Relaxed surfaces of Ta5W2C5 (I4/mmm)

Miller indices refer to the conventional cell with roughly a = 3.1 Å, c = 29.7 Å. A slab's termination, or an adsorbate's site, needn't be the most stable one. Unless it was free, the lattice is the bulk crystal's, which may come from another functional.

A (001) slab with H added as an adsorbate (20 C, 1 H, 20 Ta and 8 W atoms), relaxed in r2SCAN with the first 24 atoms held:
49
Lattice="6.3419 0 0 0 6.3419 0 0 0 27.0226" pbc="T T F"
C 1.585 1.585 6.166
C 4.756 1.585 6.166
C 1.585 4.756 6.166
C 4.756 4.756 6.166
Ta 0 0 6.327
Ta 3.171 0 6.327
Ta 0 3.171 6.327
Ta 3.171 3.171 6.327
C 0 0 8.337
C 3.171 0 8.337
C 0 3.171 8.337
C 3.171 3.171 8.337
Ta 1.585 1.585 8.491
Ta 4.756 1.585 8.491
Ta 1.585 4.756 8.491
Ta 4.756 4.756 8.491
W 0 0 10.444
W 3.171 0 10.444
W 0 3.171 10.444
W 3.171 3.171 10.444
W 1.585 1.585 11.859
W 4.756 1.585 11.859
W 1.585 4.756 11.859
W 4.756 4.756 11.859
Ta 0 0 13.864
Ta 3.171 0 13.907
C 1.584 1.584 13.923
C 4.758 1.584 13.923
Ta 0 3.171 13.907
Ta 3.171 3.171 13.912
C 1.584 4.758 13.923
C 4.758 4.758 13.923
C 0 0 16.1
C 3.171 0 16.126
Ta 1.522 1.522 16.061
Ta 4.82 1.522 16.061
C 0 3.171 16.126
C 3.171 3.171 16.118
Ta 1.522 4.82 16.061
Ta 4.82 4.82 16.061
Ta 3.171 3.171 18.143
Ta 3.171 0 18.207
Ta 0 3.171 18.207
Ta 0 0 18.449
C 1.592 1.592 18.367
C 4.75 1.592 18.367
C 1.592 4.75 18.367
C 4.75 4.75 18.367
H 0 0 20.242

A (001) slab with H added as an adsorbate (20 C, 1 H, 20 Ta and 8 W atoms), relaxed in r2SCAN with the first 24 atoms held:
49
Lattice="6.3419 0 0 0 6.3419 0 0 0 27.0226" pbc="T T F"
C 1.585 1.585 6.137
C 4.756 1.585 6.137
C 1.585 4.756 6.137
C 4.756 4.756 6.137
Ta 0 0 6.319
Ta 3.171 0 6.319
Ta 0 3.171 6.319
Ta 3.171 3.171 6.319
C 0 0 8.4
C 3.171 0 8.4
C 0 3.171 8.4
C 3.171 3.171 8.4
Ta 1.585 1.585 8.462
Ta 4.756 1.585 8.462
Ta 1.585 4.756 8.462
Ta 4.756 4.756 8.462
Ta 0 0 10.629
Ta 3.171 0 10.629
C 1.585 1.585 10.594
C 4.756 1.585 10.594
Ta 0 3.171 10.629
Ta 3.171 3.171 10.629
C 1.585 4.756 10.594
C 4.756 4.756 10.594
W 1.589 1.589 12.655
W 4.753 1.589 12.655
W 1.589 4.753 12.655
W 4.753 4.753 12.655
W 0 0 14.036
W 3.171 0 14.083
W 0 3.171 14.083
W 3.171 3.171 14.087
Ta 1.56 1.56 16.059
Ta 4.782 1.56 16.059
Ta 1.56 4.782 16.059
Ta 4.782 4.782 16.059
C 0 0 16.159
C 3.171 0 16.192
C 0 3.171 16.192
C 3.171 3.171 16.177
Ta 3.171 0 18.216
Ta 0 3.171 18.216
Ta 3.171 3.171 18.183
C 1.593 1.593 18.339
C 4.749 1.593 18.339
C 1.593 4.749 18.339
C 4.749 4.749 18.339
Ta 0 0 18.37
H 0 0 20.188

A (001) slab with S added as an adsorbate (20 C, 1 S, 20 Ta and 8 W atoms), relaxed in r2SCAN with the first 24 atoms held:
49
Lattice="6.3419 0 0 0 6.3419 0 0 0 27.0226" pbc="T T F"
C 1.585 1.585 6.166
C 4.756 1.585 6.166
C 1.585 4.756 6.166
C 4.756 4.756 6.166
Ta 0 0 6.327
Ta 3.171 0 6.327
Ta 0 3.171 6.327
Ta 3.171 3.171 6.327
C 0 0 8.337
C 3.171 0 8.337
C 0 3.171 8.337
C 3.171 3.171 8.337
Ta 1.585 1.585 8.491
Ta 4.756 1.585 8.491
Ta 1.585 4.756 8.491
Ta 4.756 4.756 8.491
W 0 0 10.444
W 3.171 0 10.444
W 0 3.171 10.444
W 3.171 3.171 10.444
W 1.585 1.585 11.859
W 4.756 1.585 11.859
W 1.585 4.756 11.859
W 4.756 4.756 11.859
Ta 0 0 13.831
Ta 3.171 0 13.923
C 1.582 1.582 13.929
C 4.76 1.582 13.929
Ta 0 3.171 13.923
Ta 3.171 3.171 13.895
C 1.582 4.76 13.929
C 4.76 4.76 13.929
C 0 0 16.122
C 3.171 0 16.127
Ta 1.514 1.514 16.062
Ta 4.828 1.514 16.062
C 0 3.171 16.127
C 3.171 3.171 16.116
Ta 1.514 4.828 16.062
Ta 4.828 4.828 16.062
Ta 3.171 3.171 18.145
Ta 3.171 0 18.215
Ta 0 3.171 18.215
C 1.601 1.601 18.342
C 4.741 1.601 18.342
C 1.601 4.741 18.342
C 4.741 4.741 18.342
Ta 0 0 18.772
S 0 0 20.95

A (001) slab with S added as an adsorbate (20 C, 1 S, 20 Ta and 8 W atoms), relaxed in r2SCAN with the first 24 atoms held:
49
Lattice="6.3419 0 0 0 6.3419 0 0 0 27.0226" pbc="T T F"
C 1.585 1.585 6.166
C 4.756 1.585 6.166
C 1.585 4.756 6.166
C 4.756 4.756 6.166
Ta 0 0 6.327
Ta 3.171 0 6.327
Ta 0 3.171 6.327
Ta 3.171 3.171 6.327
C 0 0 8.337
C 3.171 0 8.337
C 0 3.171 8.337
C 3.171 3.171 8.337
Ta 1.585 1.585 8.491
Ta 4.756 1.585 8.491
Ta 1.585 4.756 8.491
Ta 4.756 4.756 8.491
W 0 0 10.444
W 3.171 0 10.444
W 0 3.171 10.444
W 3.171 3.171 10.444
W 1.585 1.585 11.859
W 4.756 1.585 11.859
W 1.585 4.756 11.859
W 4.756 4.756 11.859
C 4.756 1.584 13.927
Ta 3.19 3.196 13.871
Ta 6.323 3.196 13.871
C 1.585 4.763 13.928
Ta 3.185 6.324 13.852
Ta 6.328 6.324 13.852
C 1.585 1.591 13.952
C 4.756 4.768 13.977
C 0.005 0.009 16.127
C 3.165 0.009 16.127
Ta 1.585 1.592 16.066
Ta 4.756 1.553 16.052
C 0.009 3.161 16.098
C 3.162 3.161 16.098
Ta 1.585 4.785 16.056
Ta 4.756 4.738 16.185
Ta 3.225 3.253 18.191
Ta 6.288 3.253 18.191
C 1.585 4.729 18.291
Ta 3.228 6.298 18.275
Ta 6.285 6.298 18.275
C 1.585 1.633 18.382
C 4.756 1.609 18.35
C 4.756 4.784 18.585
S 1.585 0.934 20.055

A (001) slab (20 C, 20 Ta and 8 W atoms), relaxed in r2SCAN with the first 24 atoms held:
48
Lattice="6.3419 0 0 0 6.3419 0 0 0 27.0226" pbc="T T F"
C 1.585 1.585 6.166
C 4.756 1.585 6.166
C 1.585 4.756 6.166
C 4.756 4.756 6.166
Ta 0 0 6.327
Ta 3.171 0 6.327
Ta 0 3.171 6.327
Ta 3.171 3.171 6.327
C 0 0 8.337
C 3.171 0 8.337
C 0 3.171 8.337
C 3.171 3.171 8.337
Ta 1.585 1.585 8.491
Ta 4.756 1.585 8.491
Ta 1.585 4.756 8.491
Ta 4.756 4.756 8.491
W 0 0 10.444
W 3.171 0 10.444
W 0 3.171 10.444
W 3.171 3.171 10.444
W 1.585 1.585 11.859
W 4.756 1.585 11.859
W 1.585 4.756 11.859
W 4.756 4.756 11.859
Ta 0 0 13.891
Ta 3.171 0 13.899
C 1.589 1.589 13.921
C 4.753 1.589 13.921
Ta 0 3.171 13.899
Ta 3.171 3.171 13.914
C 1.589 4.753 13.921
C 4.753 4.753 13.921
C 0 0 16.108
C 3.171 0 16.122
Ta 1.544 1.544 16.059
Ta 4.798 1.544 16.059
C 0 3.171 16.122
C 3.171 3.171 16.131
Ta 1.544 4.798 16.059
Ta 4.798 4.798 16.059
Ta 0 0 18.215
Ta 3.171 0 18.2
Ta 0 3.171 18.2
Ta 3.171 3.171 18.18
C 1.587 1.587 18.382
C 4.755 1.587 18.382
C 1.587 4.755 18.382
C 4.755 4.755 18.382
